Relaxed crystal structures

PbGeO4 (Cmmm), relaxed in r2SCAN:
{"group": "Cmmm", "cell": {"a": 6.599, "b": 6.734, "c": 3.13}, "sites": [["Pb", "2a", 0, 0, 0], ["Ge", "2c", 0.5, 0, 0.5], ["O", "4h", 0.218, 0, 0.5], ["O", "4i", 0, 0.3235, 0]]}

PbGe2O6 (P-31m), relaxed in PBEsol:
{"group": "P-31m", "cell": {"a": 4.972, "c": 4.582}, "sites": [["Pb", "1a", 0, 0, 0], ["Ge", "2d", "1/3", "2/3", 0.5], ["O", "6k", 0.3657, 0, 0.274]]}

PbGe2O6 (C2/m), relaxed in r2SCAN:
{"group": "C2/m", "cell": {"a": 9.501, "b": 3.603, "c": 6.663, "beta": 117}, "sites": [["Pb", "2a", 0, 0, 0], ["Ge", "4i", 0.8264, 0, 0.3996], ["O", "4i", 0.9844, 0, 0.3136], ["O", "4i", 0.6577, 0, 0.1132], ["O", "4i", 0.294, 0, 0.4262]]}

PbGe2O6 (P312), relaxed in r2SCAN:
{"group": "P312", "cell": {"a": 5.057, "c": 4.256}, "sites": [["Ge", "1a", 0, 0, 0], ["Pb", "1d", "1/3", "2/3", 0.5], ["Ge", "1f", "2/3", "1/3", 0.5], ["O", "6l", 0.3389, 0.0326, 0.2452]]}
